Relaxed structures from a DFT study of the ligand transfer F* + SiCl2(CH3)2 → Cl* + SiFCl(CH3)2, which hands Cl to a top Si atom (originally bonded to 3 O and 1 F) on amorphous SiO2 with 4.1 F per nm²

They can include metastable forms and reference structures, such as a clean host or a free molecule. Learned potentials proposed many of the starting structures, and made any amorphous part.

A slab (C2Cl2F6H12O54Si30), relaxed in r2SCAN+rVV10 with the first 43 atoms held:
106
Lattice="12.0481 0 0 -0.1842 12.0409 0 0 0 27.5" pbc="T T F"
H 6.495 8.504 6
H 1.397 2.37 6.221
H 5.891 4.253 6.189
H 11.44 11.547 6.235
O 0.269 11.591 6.618
O 0.771 2.226 6.933
O 8.161 3.645 7.092
H 10.633 4.226 7.212
Si 6.606 3.958 7.436
Si 6.571 8.685 7.449
Si 0.771 0.764 7.654
O 7.192 10.182 7.743
H 2.94 4.14 7.884
Si 9.444 3.98 8.027
O 5.941 2.668 8.148
O 7.549 7.546 8.092
O 5.076 8.57 8.086
O 2.237 0.405 8.21
O 6.488 5.182 8.481
O 9.145 0.083 8.704
O 11.695 0.874 8.784
O 9.067 5.368 8.81
O 3.884 10.753 8.875
O 9.703 2.679 8.951
Si 7.654 6.183 8.968
Si 7.948 10.878 9
Si 3.326 0.06 9.347
Si 10.2 1.178 9.301
Si 2.994 4.342 9.335
Si 4.285 9.267 9.312
Si 5.335 2.545 9.649
O 8.806 9.659 9.647
O 4.435 1.199 9.654
O 2.707 5.875 9.705
O 2.968 8.441 9.835
O 4.384 3.811 9.963
O 1.833 3.47 10.075
O 6.863 11.426 10.101
O 7.36 6.45 10.524
O 5.329 9.28 10.562
Si 2.962 7.071 10.73
O 2.308 11.819 10.685
O 6.532 2.605 10.753
O 10.307 1.102 10.919
Si 9.252 9.623 11.22
O 11.599 3.331 11.397
O 4.436 6.922 11.387
Si 1.165 3.298 11.531
O 8.946 3.233 11.636
O 9.229 8.066 11.605
O 10.7 10.253 11.563
Si 7.029 11.506 11.711
O 1.73 7.089 11.78
Si 10.347 2.438 11.859
Si 7.987 7.066 11.882
Si 5.257 8.249 11.857
Si 7.557 2.477 11.966
O 7.848 0.89 12.115
O 8.112 10.375 12.105
Si 2.128 0.345 12.165
O 1.668 1.898 12.151
O 1.57 4.551 12.474
O 6.698 7.856 12.481
O 5.634 11.334 12.493
O 0.702 11.511 12.731
Si 1.045 6.044 12.822
O 11.467 6.115 12.767
O 8.699 6.004 12.87
O 4.332 8.855 13.029
Si 11.362 10.728 12.979
O 3.458 0.273 13.089
O 10.463 2.062 13.419
O 7.033 2.94 13.424
Si 10.114 6.092 13.672
Si 4.69 11.861 13.718
O 10.257 11.566 13.815
O 11.662 9.401 13.86
H 3.513 3.216 14.105
O 1.583 6.437 14.288
Si 9.974 0.927 14.459
O 5.688 0.978 14.491
F 10.132 4.789 14.551
O 10.124 7.387 14.637
Si 4.185 9.122 14.61
Si 7.009 1.886 14.668
O 8.385 1.033 14.776
O 4.43 10.696 14.809
H 3.504 4.771 14.948
C 3.658 3.698 15.072
Si 11.089 8.584 15.129
O 2.733 8.676 15.129
H 4.683 3.536 15.404
F 5.272 8.306 15.4
Si 1.747 7.461 15.514
F 10.715 1.118 15.824
Cl 0.583 3.69 15.892
F 6.841 2.707 15.995
O 0.306 8.025 15.959
F 10.245 9.512 16.068
Cl 2.441 0.973 16.201
Si 2.485 3.038 16.338
F 2.373 6.673 16.72
C 2.905 3.498 18.073
H 2.905 4.583 18.182
H 3.898 3.121 18.325
H 2.185 3.076 18.774

A slab (C2Cl2F6H12O54Si30), relaxed in r2SCAN+rVV10 with the first 43 atoms held:
106
Lattice="12.0481 0 0 -0.1842 12.0409 0 0 0 27.5" pbc="T T F"
H 6.495 8.504 6
H 1.397 2.37 6.221
H 5.891 4.253 6.189
H 11.44 11.547 6.235
O 0.269 11.591 6.618
O 0.771 2.226 6.933
O 8.161 3.645 7.092
H 10.633 4.226 7.212
Si 6.606 3.958 7.436
Si 6.571 8.685 7.449
Si 0.771 0.764 7.654
O 7.192 10.182 7.743
H 2.94 4.14 7.884
Si 9.444 3.98 8.027
O 5.941 2.668 8.148
O 7.549 7.546 8.092
O 5.076 8.57 8.086
O 2.237 0.405 8.21
O 6.488 5.182 8.481
O 9.145 0.083 8.704
O 11.695 0.874 8.784
O 9.067 5.368 8.81
O 3.884 10.753 8.875
O 9.703 2.679 8.951
Si 7.654 6.183 8.968
Si 7.948 10.878 9
Si 3.326 0.06 9.347
Si 10.2 1.178 9.301
Si 2.994 4.342 9.335
Si 4.285 9.267 9.312
Si 5.335 2.545 9.649
O 8.806 9.659 9.647
O 4.435 1.199 9.654
O 2.707 5.875 9.705
O 2.968 8.441 9.835
O 4.384 3.811 9.963
O 1.833 3.47 10.075
O 6.863 11.426 10.101
O 7.36 6.45 10.524
O 5.329 9.28 10.562
Si 2.962 7.071 10.73
O 2.308 11.819 10.685
O 6.532 2.605 10.753
O 10.309 1.104 10.919
Si 9.254 9.623 11.219
O 11.603 3.332 11.407
O 4.436 6.922 11.386
Si 1.17 3.297 11.534
O 8.949 3.233 11.634
O 9.231 8.067 11.603
O 10.702 10.253 11.561
Si 7.031 11.507 11.711
O 1.73 7.088 11.781
Si 10.349 2.438 11.861
Si 7.988 7.068 11.88
Si 5.257 8.25 11.858
Si 7.559 2.477 11.965
O 7.851 0.89 12.112
O 8.114 10.376 12.105
Si 2.13 0.344 12.166
O 1.672 1.897 12.151
O 1.581 4.552 12.473
O 6.699 7.857 12.48
O 5.637 11.335 12.494
O 0.704 11.511 12.731
Si 1.052 6.042 12.827
O 11.473 6.107 12.781
O 8.701 6.005 12.866
O 4.334 8.855 13.031
Si 11.364 10.727 12.978
O 3.46 0.269 13.088
O 10.459 2.06 13.421
O 7.033 2.94 13.422
Si 10.112 6.092 13.675
Si 4.692 11.861 13.719
O 10.257 11.564 13.813
O 11.664 9.4 13.858
H 3.605 3.221 14.194
O 1.597 6.436 14.29
Si 9.972 0.923 14.46
O 5.687 0.981 14.49
F 10.111 4.792 14.559
O 10.121 7.39 14.636
Si 4.187 9.123 14.612
Si 7.009 1.887 14.667
O 8.382 1.029 14.774
O 4.436 10.696 14.811
H 3.53 4.757 15.07
Si 11.089 8.584 15.127
O 2.733 8.682 15.131
C 3.672 3.681 15.181
F 5.269 8.303 15.404
Si 1.75 7.463 15.515
H 4.668 3.508 15.59
F 10.71 1.109 15.828
Cl 0.543 3.656 15.754
F 6.848 2.708 15.994
O 0.306 8.021 15.955
F 10.25 9.514 16.067
Cl 2.378 0.936 16.173
Si 2.404 3 16.337
F 2.373 6.678 16.725
C 2.676 3.441 18.105
H 2.687 4.526 18.221
H 3.633 3.043 18.447
H 1.884 3.031 18.732

A slab (C2Cl2F6H12O54Si30), relaxed in r2SCAN+rVV10 with the first 43 atoms held:
106
Lattice="12.0481 0 0 -0.1842 12.0409 0 0 0 27.5" pbc="T T F"
H 6.495 8.504 6
H 1.397 2.37 6.221
H 5.891 4.253 6.189
H 11.44 11.547 6.235
O 0.269 11.591 6.618
O 0.771 2.226 6.933
O 8.161 3.645 7.092
H 10.633 4.226 7.212
Si 6.606 3.958 7.436
Si 6.571 8.685 7.449
Si 0.771 0.764 7.654
O 7.192 10.182 7.743
H 2.94 4.14 7.884
Si 9.444 3.98 8.027
O 5.941 2.668 8.148
O 7.549 7.546 8.092
O 5.076 8.57 8.086
O 2.237 0.405 8.21
O 6.488 5.182 8.481
O 9.145 0.083 8.704
O 11.695 0.874 8.784
O 9.067 5.368 8.81
O 3.884 10.753 8.875
O 9.703 2.679 8.951
Si 7.654 6.183 8.968
Si 7.948 10.878 9
Si 3.326 0.06 9.347
Si 10.2 1.178 9.301
Si 2.994 4.342 9.335
Si 4.285 9.267 9.312
Si 5.335 2.545 9.649
O 8.806 9.659 9.647
O 4.435 1.199 9.654
O 2.707 5.875 9.705
O 2.968 8.441 9.835
O 4.384 3.811 9.963
O 1.833 3.47 10.075
O 6.863 11.426 10.101
O 7.36 6.45 10.524
O 5.329 9.28 10.562
Si 2.962 7.071 10.73
O 2.308 11.819 10.685
O 6.532 2.605 10.753
O 10.307 1.103 10.918
Si 9.249 9.622 11.22
O 11.598 3.333 11.399
O 4.435 6.923 11.388
Si 1.165 3.302 11.532
O 8.946 3.233 11.636
O 9.227 8.066 11.605
O 10.696 10.255 11.559
Si 7.028 11.508 11.709
O 1.73 7.089 11.78
Si 10.347 2.438 11.859
Si 7.987 7.064 11.883
Si 5.258 8.25 11.859
Si 7.556 2.477 11.967
O 7.849 0.889 12.114
O 8.107 10.374 12.105
Si 2.123 0.346 12.162
O 1.664 1.898 12.151
O 1.573 4.552 12.474
O 6.698 7.855 12.482
O 5.625 11.345 12.484
O 0.698 11.514 12.735
Si 1.048 6.045 12.827
O 11.469 6.112 12.767
O 8.701 6.001 12.867
O 4.337 8.865 13.027
Si 11.357 10.725 12.977
O 3.442 0.28 13.109
O 10.461 2.06 13.418
O 7.028 2.937 13.424
Si 10.116 6.088 13.672
Si 4.688 11.863 13.714
O 10.25 11.564 13.81
O 11.659 9.399 13.857
H 3.553 3.217 14.158
O 1.585 6.44 14.289
Si 9.968 0.924 14.457
O 5.68 0.98 14.494
F 10.129 4.781 14.544
O 10.125 7.382 14.636
Si 4.18 9.125 14.609
Si 7.004 1.889 14.673
O 8.38 1.032 14.775
O 4.421 10.703 14.808
H 3.506 4.767 15.012
C 3.667 3.696 15.134
Si 11.088 8.58 15.128
O 2.725 8.684 15.119
H 2.015 0.759 15.441
F 5.269 8.315 15.4
H 4.683 3.544 15.496
Si 1.749 7.462 15.52
F 10.721 1.107 15.818
Cl 0.581 3.701 15.885
F 6.841 2.705 15.999
O 0.306 8.027 15.957
F 10.243 9.514 16.06
C 2.38 1.151 16.393
Si 2.464 2.998 16.352
H 3.365 0.723 16.594
F 2.384 6.688 16.722
H 1.697 0.825 17.179
Cl 2.95 3.671 18.227
